Relaxed structures from a DFT study of Hf(NEtMe)4 adsorbed on Si(100)-(2×1), with one Cl on each dimer atom

They can include metastable forms and reference structures, such as a clean host or a free molecule. Learned potentials proposed many of the starting structures, and made any amorphous part.

A slab (C12Cl16H64HfN4Si112), relaxed in r2SCAN+rVV10 with the first 64 atoms held:
209
Lattice="15.3747 0 0 0 15.3747 0 0 0 35" pbc="T T F"
H 1.139 0 5.004
H 2.705 0 5.004
H 4.983 0 5.004
H 6.548 0 5.004
H 8.826 0 5.004
H 10.392 0 5.004
H 12.67 0 5.004
H 14.236 0 5.004
H 1.137 3.844 5
H 2.707 3.844 5
H 4.981 3.844 5
H 6.55 3.844 5
H 8.824 3.844 5
H 10.394 3.844 5
H 12.668 3.844 5
H 14.238 3.844 5
H 1.139 7.687 5.004
H 2.705 7.687 5.004
H 4.983 7.687 5.004
H 6.548 7.687 5.004
H 8.826 7.687 5.004
H 10.392 7.687 5.004
H 12.67 7.687 5.004
H 14.236 7.687 5.004
H 1.137 11.531 5
H 2.707 11.531 5
H 4.981 11.531 5
H 6.55 11.531 5
H 8.824 11.531 5
H 10.394 11.531 5
H 12.668 11.531 5
H 14.238 11.531 5
Si 0 0 5.927
Si 3.844 0 5.927
Si 7.687 0 5.927
Si 11.531 0 5.927
Si 0 3.844 5.927
Si 3.844 3.844 5.927
Si 7.687 3.844 5.927
Si 11.531 3.844 5.927
Si 0 7.687 5.927
Si 3.844 7.687 5.927
Si 7.687 7.687 5.927
Si 11.531 7.687 5.927
Si 0 11.531 5.927
Si 3.844 11.531 5.927
Si 7.687 11.531 5.927
Si 11.531 11.531 5.927
Si 0 1.922 7.286
Si 3.844 1.922 7.286
Si 7.687 1.922 7.286
Si 11.531 1.922 7.286
Si 0 5.766 7.286
Si 3.844 5.766 7.286
Si 7.687 5.766 7.286
Si 11.531 5.766 7.286
Si 0 9.609 7.286
Si 3.844 9.609 7.286
Si 7.687 9.609 7.286
Si 11.531 9.609 7.286
Si 0 13.453 7.286
Si 3.844 13.453 7.286
Si 7.687 13.453 7.286
Si 11.531 13.453 7.286
Si 1.922 1.952 8.642
Si 5.766 1.953 8.643
Si 9.609 1.953 8.643
Si 13.453 1.952 8.643
Si 1.922 5.736 8.643
Si 5.766 5.736 8.643
Si 9.609 5.735 8.644
Si 13.453 5.736 8.643
Si 1.922 9.641 8.643
Si 5.766 9.639 8.644
Si 9.609 9.639 8.644
Si 13.453 9.64 8.643
Si 1.922 13.421 8.643
Si 5.766 13.421 8.643
Si 9.609 13.422 8.644
Si 13.453 13.421 8.643
Si 1.922 -0.001 9.922
Si 5.766 -0.001 9.921
Si 9.61 0 9.923
Si 13.454 -0.001 9.922
Si 1.921 7.689 9.923
Si 5.766 7.687 9.924
Si 9.608 7.687 9.925
Si 13.452 7.688 9.922
Si 1.922 3.843 10.076
Si 5.767 3.845 10.077
Si 9.609 3.844 10.078
Si 13.452 3.844 10.077
Si 1.922 11.531 10.079
Si 5.765 11.531 10.078
Si 9.609 11.53 10.079
Si 13.454 11.531 10.078
Si 0.001 -0.001 11.246
Si 3.845 -0.001 11.242
Si 7.687 0.002 11.243
Si -0.001 7.689 11.244
Si 3.843 7.689 11.245
Si 7.686 7.686 11.25
Si 11.531 7.687 11.246
Si 11.533 15.373 11.245
Si -0.001 3.844 11.473
Si 3.844 3.843 11.472
Si 7.688 3.844 11.477
Si 11.531 3.845 11.474
Si 0 11.532 11.477
Si 3.845 11.531 11.477
Si 7.686 11.529 11.476
Si 11.532 11.53 11.475
Si -0.001 1.83 12.723
Si 3.847 1.828 12.721
Si 7.685 1.828 12.727
Si 11.534 1.829 12.723
Si 3.842 5.858 12.721
Si 7.687 5.856 12.732
Si 11.531 5.858 12.727
Si 15.372 5.859 12.723
Si -0.001 9.517 12.726
Si 3.846 9.516 12.729
Si 7.684 9.515 12.731
Si 11.531 9.516 12.727
Si 0.002 13.547 12.73
Si 3.845 13.548 12.726
Si 7.687 13.546 12.721
Si 11.533 13.544 12.728
Si 1.925 1.216 13.932
Si 5.764 1.214 13.946
Si 9.611 1.206 13.929
Si 13.454 1.211 13.94
Si 1.92 6.479 13.933
Si 5.76 6.468 13.941
Si 9.611 6.48 13.943
Si 13.453 6.477 13.941
Si 1.921 8.897 13.938
Si 5.764 8.888 13.947
Si 9.609 8.899 13.94
Si 13.453 8.896 13.941
Si 1.925 14.172 13.941
Si 5.768 14.165 13.938
Si 9.608 14.164 13.936
Si 13.454 14.166 13.942
Cl 1.931 1.94 15.86
Cl 5.746 1.936 15.875
Cl 9.615 1.901 15.866
Cl 13.456 1.915 15.875
Cl 5.74 5.743 15.868
Cl 1.917 5.777 15.867
Cl 9.619 5.786 15.882
Cl 13.455 5.771 15.875
Cl 1.921 9.597 15.875
Cl 5.764 9.578 15.887
Cl 9.609 9.603 15.875
Cl 13.453 9.6 15.876
Cl 5.781 13.422 15.859
Cl 1.934 13.475 15.881
Cl 9.601 13.474 15.877
Cl 13.455 13.466 15.878
H 4.083 0.035 17.43
H 7.85 4.101 17.386
H 3.872 3.928 17.843
H 6.778 0.095 17.978
H 7.751 2.485 18.053
C 7.856 3.538 18.334
H 2.171 3.973 18.32
H 10.02 3.38 18.382
C 4.048 0.043 18.531
H 6.839 5.943 18.52
H 1.894 15.261 18.547
C 3.184 4.286 18.62
H 3.215 5.384 18.582
H 2.495 1.54 18.723
H 4.207 14.372 18.841
C 6.416 0.232 19.007
C 2.677 0.499 18.997
C 9.206 3.736 19.019
N 5.111 0.865 19.074
N 6.71 3.921 19.137
H 9.396 4.789 19.233
C 6.683 5.344 19.431
H 7.17 0.839 19.533
H 6.412 14.622 19.497
H 5.711 5.628 19.847
N 3.545 3.744 19.916
Hf 5.278 2.69 19.955
H 9.241 3.187 19.963
H 2.596 0.426 20.084
H 7.452 5.652 20.153
H 2.192 6.136 20.5
H 1.584 3.697 20.653
C 2.586 4.041 20.962
C 2.511 5.518 21.341
H 3.487 5.875 21.675
H 2.86 3.458 21.846
H 5.458 0.282 21.893
N 5.661 2.347 21.921
H 6.253 4.35 22.155
H 1.795 5.67 22.151
C 5.564 1.083 22.631
C 6.133 3.439 22.752
H 3.448 1.145 23.078
H 6.503 0.891 23.176
H 7.112 3.213 23.201
C 4.393 1.008 23.608
H 5.441 3.681 23.569
H 4.369 0.037 24.108
H 4.463 1.775 24.381

A slab (C12Cl16H64HfN4Si112), relaxed in r2SCAN+rVV10 with the first 64 atoms held:
209
Lattice="15.3747 0 0 0 15.3747 0 0 0 35" pbc="T T F"
H 1.139 0 5.004
H 2.705 0 5.004
H 4.983 0 5.004
H 6.548 0 5.004
H 8.826 0 5.004
H 10.392 0 5.004
H 12.67 0 5.004
H 14.236 0 5.004
H 1.137 3.844 5
H 2.707 3.844 5
H 4.981 3.844 5
H 6.55 3.844 5
H 8.824 3.844 5
H 10.394 3.844 5
H 12.668 3.844 5
H 14.238 3.844 5
H 1.139 7.687 5.004
H 2.705 7.687 5.004
H 4.983 7.687 5.004
H 6.548 7.687 5.004
H 8.826 7.687 5.004
H 10.392 7.687 5.004
H 12.67 7.687 5.004
H 14.236 7.687 5.004
H 1.137 11.531 5
H 2.707 11.531 5
H 4.981 11.531 5
H 6.55 11.531 5
H 8.824 11.531 5
H 10.394 11.531 5
H 12.668 11.531 5
H 14.238 11.531 5
Si 0 0 5.927
Si 3.844 0 5.927
Si 7.687 0 5.927
Si 11.531 0 5.927
Si 0 3.844 5.927
Si 3.844 3.844 5.927
Si 7.687 3.844 5.927
Si 11.531 3.844 5.927
Si 0 7.687 5.927
Si 3.844 7.687 5.927
Si 7.687 7.687 5.927
Si 11.531 7.687 5.927
Si 0 11.531 5.927
Si 3.844 11.531 5.927
Si 7.687 11.531 5.927
Si 11.531 11.531 5.927
Si 0 1.922 7.286
Si 3.844 1.922 7.286
Si 7.687 1.922 7.286
Si 11.531 1.922 7.286
Si 0 5.766 7.286
Si 3.844 5.766 7.286
Si 7.687 5.766 7.286
Si 11.531 5.766 7.286
Si 0 9.609 7.286
Si 3.844 9.609 7.286
Si 7.687 9.609 7.286
Si 11.531 9.609 7.286
Si 0 13.453 7.286
Si 3.844 13.453 7.286
Si 7.687 13.453 7.286
Si 11.531 13.453 7.286
Si 1.922 1.952 8.644
Si 5.765 1.953 8.643
Si 9.609 1.953 8.643
Si 13.453 1.953 8.643
Si 1.922 5.736 8.643
Si 5.766 5.736 8.643
Si 9.609 5.736 8.643
Si 13.453 5.736 8.643
Si 1.922 9.642 8.643
Si 5.765 9.64 8.643
Si 9.609 9.641 8.643
Si 13.453 9.641 8.643
Si 1.922 13.423 8.644
Si 5.766 13.421 8.642
Si 9.609 13.422 8.643
Si 13.453 13.423 8.644
Si 1.92 0 9.925
Si 5.765 -0.001 9.92
Si 9.61 0 9.922
Si 13.454 0.001 9.924
Si 1.923 7.689 9.922
Si 5.765 7.688 9.924
Si 9.608 7.688 9.923
Si 13.453 7.689 9.923
Si 1.922 3.844 10.077
Si 5.766 3.845 10.077
Si 9.609 3.845 10.077
Si 13.452 3.844 10.078
Si 1.921 11.533 10.08
Si 5.764 11.531 10.078
Si 9.609 11.532 10.078
Si 13.454 11.532 10.079
Si 7.686 0 11.242
Si 11.532 0.001 11.244
Si 0.001 7.691 11.243
Si 3.843 7.688 11.247
Si 7.687 7.689 11.246
Si 11.53 7.689 11.245
Si 3.845 15.373 11.244
Si -0.001 0.002 11.25
Si 0 3.844 11.473
Si 3.844 3.845 11.473
Si 7.688 3.844 11.474
Si 11.529 3.845 11.474
Si 0 11.535 11.478
Si 3.843 11.532 11.477
Si 7.686 11.531 11.473
Si 11.532 11.534 11.474
Si 0 1.834 12.729
Si 3.847 1.829 12.719
Si 7.687 1.828 12.724
Si 11.53 1.83 12.724
Si 0.001 5.86 12.72
Si 3.843 5.858 12.727
Si 7.686 5.859 12.726
Si 11.529 5.859 12.725
Si 0.001 9.518 12.726
Si 3.842 9.516 12.729
Si 7.686 9.518 12.727
Si 11.53 9.519 12.725
Si 3.843 13.546 12.729
Si 7.685 13.546 12.722
Si 11.535 13.548 12.726
Si 15.372 13.549 12.735
Si 1.928 1.215 13.933
Si 5.766 1.211 13.938
Si 9.608 1.204 13.934
Si 13.45 1.219 13.942
Si 1.92 6.475 13.94
Si 5.765 6.478 13.941
Si 9.606 6.483 13.936
Si 13.454 6.483 13.928
Si 1.921 8.895 13.942
Si 5.765 8.897 13.941
Si 9.609 8.9 13.939
Si 13.453 8.9 13.936
Si 1.921 14.172 13.943
Si 5.766 14.167 13.94
Si 9.609 14.16 13.932
Si 13.45 14.175 13.949
Cl 1.949 1.928 15.863
Cl 5.769 1.917 15.872
Cl 9.607 1.903 15.872
Cl 13.433 1.93 15.875
Cl 1.912 5.759 15.872
Cl 5.765 5.775 15.876
Cl 9.601 5.789 15.876
Cl 13.474 5.784 15.864
Cl 1.919 9.598 15.878
Cl 5.766 9.601 15.876
Cl 9.611 9.596 15.876
Cl 13.452 9.599 15.873
Cl 9.612 13.444 15.861
Cl 1.916 13.484 15.884
Cl 5.768 13.465 15.875
Cl 13.441 13.498 15.895
H 0.034 3.586 17.453
H 11.577 4.338 17.472
H 15.33 1.084 17.866
H 11.235 0.093 18.05
H 11.678 2.69 18.095
H 10.168 3.576 18.243
C 11.26 3.688 18.302
H 0.178 5.843 18.464
C 0.064 3.687 18.551
H 13.909 5.219 18.644
H 9.667 14.87 18.617
H 1.129 3.589 18.826
C 15.292 1.326 18.938
C 14.949 5.071 18.943
C 10.702 15.06 18.913
H 9.287 5.517 19.088
H 11.686 6.211 19.083
N 14.684 2.622 19.184
H 11.158 14.102 19.168
H 0.951 1.291 19.315
H 14.727 0.53 19.428
N 11.715 4.175 19.589
H 10.239 1.589 19.793
C 11.319 5.536 19.877
H 15.008 5.221 20.025
C 9.811 5.728 20.021
C 10.753 0.666 20.081
H 9.581 6.758 20.3
Hf 13.016 2.817 20.359
N 12.097 1.003 20.516
H 12.972 14.434 20.634
H 9.413 5.062 20.791
H 11.815 5.845 20.801
H 10.183 0.251 20.929
C 12.744 15.312 21.255
H 0.378 3.526 21.589
H 13.692 0.284 21.68
H 12.12 14.968 22.095
N 13.74 3.405 22.182
H 11.063 4.024 22.406
C 15.139 3.648 22.482
H 11.267 2.295 22.73
H 15.299 4.665 22.873
C 11.452 3.298 23.125
H 0.14 2.949 23.245
C 12.933 3.524 23.384
H 13.075 4.524 23.825
H 10.879 3.404 24.047
H 13.283 2.808 24.146

A slab (C12Cl16H64HfN4Si112), relaxed in r2SCAN+rVV10 with the first 64 atoms held:
209
Lattice="15.3747 0 0 0 15.3747 0 0 0 35" pbc="T T F"
H 1.139 0 5.004
H 2.705 0 5.004
H 4.983 0 5.004
H 6.548 0 5.004
H 8.826 0 5.004
H 10.392 0 5.004
H 12.67 0 5.004
H 14.236 0 5.004
H 1.137 3.844 5
H 2.707 3.844 5
H 4.981 3.844 5
H 6.55 3.844 5
H 8.824 3.844 5
H 10.394 3.844 5
H 12.668 3.844 5
H 14.238 3.844 5
H 1.139 7.687 5.004
H 2.705 7.687 5.004
H 4.983 7.687 5.004
H 6.548 7.687 5.004
H 8.826 7.687 5.004
H 10.392 7.687 5.004
H 12.67 7.687 5.004
H 14.236 7.687 5.004
H 1.137 11.531 5
H 2.707 11.531 5
H 4.981 11.531 5
H 6.55 11.531 5
H 8.824 11.531 5
H 10.394 11.531 5
H 12.668 11.531 5
H 14.238 11.531 5
Si 0 0 5.927
Si 3.844 0 5.927
Si 7.687 0 5.927
Si 11.531 0 5.927
Si 0 3.844 5.927
Si 3.844 3.844 5.927
Si 7.687 3.844 5.927
Si 11.531 3.844 5.927
Si 0 7.687 5.927
Si 3.844 7.687 5.927
Si 7.687 7.687 5.927
Si 11.531 7.687 5.927
Si 0 11.531 5.927
Si 3.844 11.531 5.927
Si 7.687 11.531 5.927
Si 11.531 11.531 5.927
Si 0 1.922 7.286
Si 3.844 1.922 7.286
Si 7.687 1.922 7.286
Si 11.531 1.922 7.286
Si 0 5.766 7.286
Si 3.844 5.766 7.286
Si 7.687 5.766 7.286
Si 11.531 5.766 7.286
Si 0 9.609 7.286
Si 3.844 9.609 7.286
Si 7.687 9.609 7.286
Si 11.531 9.609 7.286
Si 0 13.453 7.286
Si 3.844 13.453 7.286
Si 7.687 13.453 7.286
Si 11.531 13.453 7.286
Si 1.922 1.951 8.644
Si 5.766 1.953 8.644
Si 9.609 1.952 8.643
Si 13.453 1.953 8.644
Si 1.921 5.735 8.642
Si 5.766 5.735 8.643
Si 9.609 5.736 8.642
Si 13.453 5.737 8.644
Si 1.922 9.641 8.644
Si 5.765 9.64 8.644
Si 9.609 9.64 8.644
Si 13.453 9.64 8.645
Si 1.922 13.422 8.644
Si 5.766 13.422 8.644
Si 9.609 13.422 8.643
Si 13.453 13.421 8.643
Si 1.922 -0.001 9.925
Si 5.766 0 9.924
Si 9.61 0 9.922
Si 13.455 -0.001 9.922
Si 1.919 7.687 9.922
Si 5.765 7.687 9.923
Si 9.609 7.688 9.923
Si 13.452 7.688 9.926
Si 1.92 3.844 10.076
Si 5.765 3.845 10.077
Si 9.61 3.844 10.076
Si 13.453 3.846 10.077
Si 1.922 11.532 10.08
Si 5.765 11.532 10.079
Si 9.609 11.532 10.079
Si 13.453 11.532 10.08
Si 7.688 0 11.245
Si 11.534 0 11.242
Si -0.001 7.688 11.248
Si 3.841 7.686 11.243
Si 7.687 7.687 11.244
Si 11.529 7.689 11.248
Si 0 15.372 11.248
Si 3.844 15.373 11.247
Si -0.001 3.846 11.475
Si 3.842 3.844 11.471
Si 7.689 3.845 11.471
Si 11.531 3.846 11.474
Si 0 11.533 11.479
Si 3.844 11.533 11.478
Si 7.687 11.533 11.477
Si 11.53 11.532 11.477
Si 3.842 1.832 12.722
Si 7.689 1.832 12.722
Si 11.534 1.83 12.721
Si 15.372 1.83 12.723
Si 0 5.859 12.729
Si 3.84 5.857 12.724
Si 7.689 5.857 12.725
Si 11.53 5.859 12.729
Si -0.001 9.517 12.729
Si 3.841 9.514 12.722
Si 7.685 9.516 12.725
Si 11.529 9.518 12.731
Si 0.002 13.546 12.736
Si 3.845 13.547 12.734
Si 7.687 13.548 12.73
Si 11.533 13.549 12.726
Si 1.919 1.215 13.934
Si 5.766 1.218 13.933
Si 9.612 1.216 13.934
Si 13.452 1.211 13.941
Si 1.922 6.479 13.943
Si 5.764 6.471 13.933
Si 9.608 6.479 13.943
Si 13.452 6.478 13.942
Si 1.923 8.899 13.942
Si 5.761 8.886 13.93
Si 9.604 8.898 13.941
Si 13.451 8.898 13.942
Si 1.925 14.171 13.949
Si 5.768 14.175 13.945
Si 9.612 14.169 13.938
Si 13.452 14.167 13.944
Cl 1.909 1.928 15.864
Cl 5.767 1.928 15.868
Cl 9.623 1.946 15.86
Cl 13.447 1.912 15.877
Cl 1.924 5.778 15.879
Cl 5.765 5.772 15.87
Cl 9.605 5.782 15.88
Cl 13.452 5.775 15.877
Cl 1.93 9.612 15.874
Cl 5.749 9.576 15.867
Cl 9.585 9.607 15.876
Cl 13.449 9.601 15.878
Cl 1.945 13.488 15.892
Cl 5.783 13.504 15.892
Cl 9.621 13.456 15.87
Cl 13.447 13.471 15.882
H 7.283 11.459 17.402
H 8.229 0.003 17.651
H 4.794 11.595 17.758
H 3.899 0.395 17.967
H 6.552 15.3 18.164
H 10.332 0.321 18.444
H 9.523 11.259 18.426
C 7.548 0.286 18.463
H 7.489 1.386 18.485
C 7.368 11.41 18.501
H 3.343 1.966 18.565
H 8.918 12.91 18.624
C 3.48 0.916 18.832
H 7.244 10.344 18.76
C 5.009 11.607 18.837
C 8.756 11.869 18.908
H 2.495 0.492 19.034
N 6.311 12.179 19.129
H 4.936 10.566 19.191
H 4.21 12.18 19.314
H 10.574 14.243 19.421
C 10.409 15.32 19.467
H 5.36 1.282 19.804
N 7.924 15.111 19.753
H 11.288 0.406 19.921
C 4.412 0.785 20.035
H 8.899 11.793 19.991
C 9.16 0.274 20.285
H 9.078 1.371 20.373
Hf 6.482 13.817 20.358
H 2.725 13.949 20.387
N 4.688 14.79 20.424
H 3.979 1.333 20.889
C 3.563 14.143 21.071
H 9.289 15.26 21.3
H 3.865 13.178 21.492
H 7.163 11.07 21.559
H 3.175 14.751 21.903
N 6.942 13.059 22.203
H 7.279 0.402 22.494
C 7.235 11.663 22.471
H 5.598 0.032 22.9
H 8.246 11.533 22.887
H 6.531 11.239 23.203
C 6.632 15.298 23.236
C 6.996 13.835 23.43
H 8.007 13.765 23.864
H 6.746 0.47 24.173
H 6.319 13.393 24.18

A slab (C12Cl16H64HfN4Si112), relaxed in r2SCAN+rVV10 with the first 64 atoms held:
209
Lattice="15.3747 0 0 0 15.3747 0 0 0 35" pbc="T T F"
H 1.139 0 5.004
H 2.705 0 5.004
H 4.983 0 5.004
H 6.548 0 5.004
H 8.826 0 5.004
H 10.392 0 5.004
H 12.67 0 5.004
H 14.236 0 5.004
H 1.137 3.844 5
H 2.707 3.844 5
H 4.981 3.844 5
H 6.55 3.844 5
H 8.824 3.844 5
H 10.394 3.844 5
H 12.668 3.844 5
H 14.238 3.844 5
H 1.139 7.687 5.004
H 2.705 7.687 5.004
H 4.983 7.687 5.004
H 6.548 7.687 5.004
H 8.826 7.687 5.004
H 10.392 7.687 5.004
H 12.67 7.687 5.004
H 14.236 7.687 5.004
H 1.137 11.531 5
H 2.707 11.531 5
H 4.981 11.531 5
H 6.55 11.531 5
H 8.824 11.531 5
H 10.394 11.531 5
H 12.668 11.531 5
H 14.238 11.531 5
Si 0 0 5.927
Si 3.844 0 5.927
Si 7.687 0 5.927
Si 11.531 0 5.927
Si 0 3.844 5.927
Si 3.844 3.844 5.927
Si 7.687 3.844 5.927
Si 11.531 3.844 5.927
Si 0 7.687 5.927
Si 3.844 7.687 5.927
Si 7.687 7.687 5.927
Si 11.531 7.687 5.927
Si 0 11.531 5.927
Si 3.844 11.531 5.927
Si 7.687 11.531 5.927
Si 11.531 11.531 5.927
Si 0 1.922 7.286
Si 3.844 1.922 7.286
Si 7.687 1.922 7.286
Si 11.531 1.922 7.286
Si 0 5.766 7.286
Si 3.844 5.766 7.286
Si 7.687 5.766 7.286
Si 11.531 5.766 7.286
Si 0 9.609 7.286
Si 3.844 9.609 7.286
Si 7.687 9.609 7.286
Si 11.531 9.609 7.286
Si 0 13.453 7.286
Si 3.844 13.453 7.286
Si 7.687 13.453 7.286
Si 11.531 13.453 7.286
Si 1.922 1.952 8.644
Si 5.765 1.953 8.644
Si 9.61 1.955 8.641
Si 13.453 1.953 8.644
Si 1.922 5.734 8.643
Si 5.766 5.736 8.644
Si 9.608 5.734 8.643
Si 13.453 5.734 8.643
Si 1.922 9.64 8.643
Si 5.765 9.64 8.644
Si 9.609 9.639 8.642
Si 13.453 9.64 8.644
Si 1.922 13.422 8.643
Si 5.766 13.422 8.643
Si 9.609 13.423 8.642
Si 13.453 13.423 8.643
Si 1.923 -0.001 9.924
Si 5.766 -0.001 9.923
Si 9.612 0.002 9.918
Si 13.456 0 9.924
Si 1.921 7.686 9.923
Si 5.763 7.688 9.925
Si 9.605 7.686 9.922
Si 13.452 7.686 9.923
Si 1.922 3.843 10.079
Si 5.765 3.845 10.079
Si 9.609 3.844 10.079
Si 13.453 3.844 10.079
Si 1.922 11.531 10.078
Si 5.764 11.531 10.079
Si 9.609 11.53 10.075
Si 13.454 11.532 10.078
Si 7.692 0.004 11.24
Si 11.532 -0.001 11.243
Si 0 7.686 11.245
Si 3.841 7.687 11.248
Si 7.685 7.689 11.248
Si 11.527 7.684 11.242
Si 0.002 15.373 11.249
Si 3.845 15.371 11.247
Si 0 3.843 11.477
Si 3.844 3.845 11.477
Si 7.687 3.845 11.477
Si 11.531 3.842 11.475
Si 0.001 11.533 11.476
Si 3.843 11.531 11.477
Si 7.689 11.529 11.472
Si 11.53 11.532 11.471
Si 0 1.828 12.729
Si 3.846 1.827 12.723
Si 7.689 1.83 12.728
Si 11.532 1.826 12.725
Si 0.001 5.858 12.729
Si 3.841 5.859 12.732
Si 7.686 5.86 12.729
Si 11.529 5.857 12.726
Si -0.001 9.517 12.722
Si 3.84 9.517 12.729
Si 7.684 9.518 12.731
Si 11.524 9.516 12.717
Si 0.005 13.546 12.733
Si 3.842 13.544 12.732
Si 7.695 13.547 12.713
Si 11.533 13.545 12.723
Si 1.926 1.21 13.937
Si 5.766 1.203 13.938
Si 9.611 1.208 13.939
Si 13.452 1.207 13.942
Si 1.919 6.483 13.946
Si 5.764 6.48 13.943
Si 9.608 6.479 13.941
Si 13.451 6.478 13.936
Si 1.917 8.903 13.943
Si 5.761 8.9 13.945
Si 9.608 8.898 13.94
Si 13.446 8.896 13.923
Si 5.777 14.161 13.924
Si 9.611 14.164 13.937
Si 13.453 14.159 13.941
Si 1.924 14.164 13.957
Cl 1.942 1.948 15.861
Cl 5.761 1.885 15.882
Cl 9.611 1.908 15.876
Cl 13.44 1.93 15.871
Cl 1.916 5.789 15.886
Cl 5.764 5.772 15.877
Cl 9.61 5.776 15.876
Cl 13.453 5.789 15.877
Cl 1.907 9.626 15.872
Cl 5.748 9.605 15.88
Cl 9.611 9.602 15.875
Cl 13.431 9.601 15.855
Cl 5.819 13.446 15.852
Cl 13.446 13.426 15.868
Cl 1.923 13.476 15.899
Cl 9.617 13.458 15.871
H 3.909 11.909 17.338
H 14.924 15.333 17.512
H 1.228 0.058 17.999
H 4.143 14.39 18.006
H 15.171 9.923 18.065
H 14.593 11.58 18.162
H 0.149 2.233 18.345
C 0.207 0.07 18.388
C 3.728 11.716 18.405
H 3.053 10.861 18.475
H 12.771 10.035 18.748
C 14.835 10.7 18.77
H 4.695 11.426 18.848
H 13.356 13.975 18.928
C 15.309 1.422 19.044
C 4.063 14.007 19.037
N 3.162 12.869 19.081
H 14.266 1.521 19.349
H 5.08 13.686 19.317
N 0.05 14.308 19.274
C 13.57 10.21 19.472
H 2.622 0.112 19.727
H 1.377 9.099 19.698
N 0.553 11.045 19.66
C 14.07 14.109 19.755
H 4.299 0.617 19.854
H 0.561 1.554 19.93
H 13.742 9.273 20.003
Hf 1.325 12.898 19.988
C 3.632 15.135 19.961
H 13.217 10.949 20.196
C 1.087 9.91 20.385
H 14.014 13.201 20.373
H 13.706 14.935 20.381
H 1.986 10.199 20.941
H 3.642 14.816 21.005
H 0.384 9.49 21.116
H 3.399 12.069 22.004
N 1.59 13.128 22.004
H 0.054 14.508 22.238
C 2.692 12.51 22.713
C 0.717 13.904 22.867
H 14.624 12.361 23.255
H 3.249 13.251 23.309
H 2.376 11.712 23.399
H 1.316 14.62 23.454
C 15.242 13.065 23.819
H 14.585 13.702 24.415
H 0.486 12.49 24.509

A slab (Cl16H32Si112), relaxed in r2SCAN+rVV10 with the first 64 atoms held:
160
Lattice="15.3747 0 0 0 15.3747 0 0 0 28" pbc="T T F"
H 1.139 0 5.004
H 2.705 0 5.004
H 4.983 0 5.004
H 6.548 0 5.004
H 8.826 0 5.004
H 10.392 0 5.004
H 12.67 0 5.004
H 14.236 0 5.004
H 1.137 3.844 5
H 2.707 3.844 5
H 4.981 3.844 5
H 6.55 3.844 5
H 8.824 3.844 5
H 10.394 3.844 5
H 12.668 3.844 5
H 14.238 3.844 5
H 1.139 7.687 5.004
H 2.705 7.687 5.004
H 4.983 7.687 5.004
H 6.548 7.687 5.004
H 8.826 7.687 5.004
H 10.392 7.687 5.004
H 12.67 7.687 5.004
H 14.236 7.687 5.004
H 1.137 11.531 5
H 2.707 11.531 5
H 4.981 11.531 5
H 6.55 11.531 5
H 8.824 11.531 5
H 10.394 11.531 5
H 12.668 11.531 5
H 14.238 11.531 5
Si 0 0 5.927
Si 3.844 0 5.927
Si 7.687 0 5.927
Si 11.531 0 5.927
Si 0 3.844 5.927
Si 3.844 3.844 5.927
Si 7.687 3.844 5.927
Si 11.531 3.844 5.927
Si 0 7.687 5.927
Si 3.844 7.687 5.927
Si 7.687 7.687 5.927
Si 11.531 7.687 5.927
Si 0 11.531 5.927
Si 3.844 11.531 5.927
Si 7.687 11.531 5.927
Si 11.531 11.531 5.927
Si 0 1.922 7.286
Si 3.844 1.922 7.286
Si 7.687 1.922 7.286
Si 11.531 1.922 7.286
Si 0 5.766 7.286
Si 3.844 5.766 7.286
Si 7.687 5.766 7.286
Si 11.531 5.766 7.286
Si 0 9.609 7.286
Si 3.844 9.609 7.286
Si 7.687 9.609 7.286
Si 11.531 9.609 7.286
Si 0 13.453 7.286
Si 3.844 13.453 7.286
Si 7.687 13.453 7.286
Si 11.531 13.453 7.286
Si 1.922 1.953 8.643
Si 5.765 1.953 8.643
Si 9.609 1.953 8.643
Si 13.453 1.953 8.643
Si 1.922 5.735 8.643
Si 5.766 5.735 8.643
Si 9.609 5.735 8.643
Si 13.453 5.735 8.643
Si 1.922 9.64 8.643
Si 5.765 9.64 8.644
Si 9.609 9.64 8.643
Si 13.453 9.64 8.643
Si 1.922 13.422 8.643
Si 5.766 13.423 8.644
Si 9.609 13.422 8.643
Si 13.453 13.423 8.643
Si 1.922 0 9.922
Si 5.766 0.001 9.923
Si 9.609 0 9.923
Si 13.453 0.001 9.923
Si 1.922 7.688 9.923
Si 5.765 7.687 9.923
Si 9.609 7.688 9.923
Si 13.453 7.687 9.923
Si 1.922 3.844 10.079
Si 5.765 3.844 10.079
Si 9.609 3.844 10.078
Si 13.453 3.844 10.078
Si 1.922 11.531 10.078
Si 5.765 11.531 10.079
Si 9.609 11.531 10.078
Si 13.453 11.531 10.078
Si 0 0 11.245
Si 3.843 0.001 11.245
Si 7.688 0 11.245
Si 11.531 0 11.246
Si 0 7.687 11.245
Si 3.843 7.688 11.246
Si 7.688 7.688 11.245
Si 11.531 7.687 11.245
Si 0 3.844 11.476
Si 3.844 3.844 11.477
Si 7.687 3.844 11.475
Si 11.531 3.844 11.475
Si 0 11.531 11.475
Si 3.843 11.532 11.475
Si 7.688 11.532 11.475
Si 11.531 11.531 11.475
Si 0 1.829 12.727
Si 3.843 1.829 12.727
Si 7.688 1.829 12.726
Si 11.531 1.829 12.727
Si 0.001 5.859 12.727
Si 3.845 5.859 12.728
Si 7.688 5.859 12.726
Si 11.531 5.859 12.726
Si 0 9.517 12.726
Si 3.844 9.517 12.726
Si 7.688 9.517 12.726
Si 11.531 9.516 12.726
Si -0.001 13.546 12.725
Si 3.843 13.547 12.726
Si 7.687 13.546 12.727
Si 11.531 13.545 12.726
Si 1.921 1.208 13.941
Si 5.766 1.211 13.939
Si 9.609 1.209 13.94
Si 13.453 1.21 13.939
Si 1.923 6.479 13.941
Si 5.767 6.48 13.94
Si 9.609 6.478 13.939
Si 13.453 6.478 13.94
Si 1.922 8.898 13.94
Si 5.766 8.899 13.939
Si 9.609 8.897 13.939
Si 13.453 8.897 13.94
Si 1.921 14.164 13.939
Si 5.765 14.166 13.94
Si 9.609 14.165 13.94
Si 13.452 14.165 13.939
Cl 1.919 1.905 15.878
Cl 5.77 1.909 15.876
Cl 9.607 1.915 15.874
Cl 13.453 1.912 15.874
Cl 1.921 5.776 15.876
Cl 5.772 5.782 15.877
Cl 9.607 5.773 15.873
Cl 13.453 5.775 15.875
Cl 1.921 9.602 15.874
Cl 5.767 9.605 15.872
Cl 9.609 9.601 15.874
Cl 13.453 9.601 15.874
Cl 1.92 13.459 15.873
Cl 5.762 13.472 15.878
Cl 9.609 13.46 15.874
Cl 13.453 13.462 15.874
